Relaxed surfaces of HgTe (F-43m)

Miller indices refer to the conventional cell with roughly a = 6.5 Å. A slab's termination, or an adsorbate's site, needn't be the most stable one. Unless it was free, the lattice is the bulk crystal's, which may come from another functional.

A (100) slab (10 Hg and 10 Te atoms), relaxed in PBEsol:
20
Lattice="6.5091 0 0 0 6.5091 0 0 0 30.5328" pbc="T T F"
Hg 0 0 8.521
Te 1.858 1.853 8.691
Te 4.651 4.656 8.691
Hg 3.255 0 10.376
Hg 0 3.255 10.363
Te 4.909 1.607 12.015
Te 1.6 4.902 12.015
Hg 3.255 3.255 13.585
Hg 0 0 13.692
Te 1.662 1.627 15.266
Te 4.847 4.882 15.266
Hg 0 3.255 16.841
Hg 3.255 0 16.948
Te 4.909 1.648 18.518
Te 1.6 4.861 18.518
Hg 0 0 20.17
Hg 3.255 3.255 20.157
Te 1.858 1.402 21.842
Te 4.651 5.107 21.842
Hg 0 3.255 22.012

A (100) slab (5 Hg and 5 Te atoms), relaxed in PBEsol with the first 4 atoms held:
10
Lattice="4.6026 0 0 0 4.6026 0 0 0 28.9055" pbc="T T F"
Hg 0 0 12.012
Te 0 2.301 13.639
Hg 2.301 2.301 15.266
Te 2.301 0 16.894
Te 0 2.301 7.224
Hg 2.301 2.301 8.709
Te 2.301 0 10.437
Hg 0 0 18.498
Te 0 2.301 20.156
Hg 2.301 2.301 21.82

A (110) slab (7 Hg and 7 Te atoms), relaxed in PBEsol:
14
Lattice="4.6026 0 0 0 6.5091 0 0 0 28.0679" pbc="T T F"
Te 2.301 1.647 6.909
Hg 0 0.354 7.731
Hg 2.301 3.134 9.262
Te 0 4.766 9.515
Te 2.301 1.595 11.689
Hg 0 6.481 11.787
Hg 2.301 3.171 14.034
Te 0 4.806 14.034
Hg 0 6.481 16.281
Te 2.301 1.595 16.379
Te 0 4.766 18.553
Hg 2.301 3.134 18.806
Hg 0 0.354 20.337
Te 2.301 1.647 21.159

A (211) slab (12 Hg and 12 Te atoms), relaxed in PBEsol with the first 8 atoms held:
24
Lattice="4.6026 0 0 0 11.2741 0 0 0 28.8753" pbc="T T F"
Te 0 4.698 12.445
Hg 0 7.516 12.445
Te 2.301 0.94 13.773
Hg 2.301 3.758 13.773
Hg 0 0 15.102
Te 0 8.456 15.102
Te 2.301 4.698 16.431
Hg 2.301 7.516 16.431
Te 0.002 8.279 6.851
Te 2.291 4.564 8.191
Hg 2.305 7.343 8.285
Hg 0.006 10.473 8.264
Hg 4.591 4.271 9.677
Te 0.011 1.151 10.025
Te 2.305 8.363 11.009
Hg 2.314 11.151 11.167
Te 0.047 0.908 17.775
Hg 0.019 3.733 17.79
Te 2.794 8.514 19.062
Hg 2.32 0.1 19.233
Hg 0.815 6.886 19.815
Te 3.855 4.777 20.356
Hg 0.438 2.528 21.359
Te 2.609 1.015 21.856

A (210) slab (22 Hg and 22 Te atoms), relaxed in PBEsol with the first 22 atoms held:
44
Lattice="7.972 0 0 -2.6573 11.8839 0 0 0 30.2703" pbc="T T F"
Te 0 1.783 11.496
Te 2.657 7.725 11.496
Hg 5.315 1.188 12.224
Hg 0 7.13 12.224
Te 3.986 3.565 12.952
Te -1.329 9.507 12.952
Hg 1.329 2.971 13.68
Hg 3.986 8.913 13.68
Te 0 5.348 14.407
Te 2.657 11.29 14.407
Hg 5.315 4.754 15.135
Hg 0 10.696 15.135
Te 1.329 1.188 15.863
Te 3.986 7.13 15.863
Hg 6.643 0.594 16.591
Hg 1.329 6.536 16.591
Te 5.315 2.971 17.318
Te 0 8.913 17.318
Hg 2.657 2.377 18.046
Hg 5.315 8.319 18.046
Te 1.329 4.754 18.774
Te 3.986 10.696 18.774
Te 6.946 1.621 7.135
Hg 4.655 2.53 8.113
Te 2.753 4.415 8.396
Te 5.261 10.369 8.392
Hg 0.431 3.03 8.956
Hg 6.112 7.934 9.082
Hg 2.957 9.961 9.875
Te 3.888 0.195 9.977
Te -1.151 5.574 10.121
Hg 4.027 5.289 10.737
Hg -1.356 11.278 10.762
Hg 6.673 4.065 19.525
Hg 1.305 10.059 19.537
Te 4.973 6.352 20.088
Te 2.765 0.624 20.273
Hg -0.002 0.588 20.454
Hg -0.901 7.464 21.223
Hg 2.228 5.802 21.33
Te 6.841 2.601 21.929
Te 1.433 8.463 21.885
Hg 4.123 2.566 22.044
Te 2.12 3.891 23.229
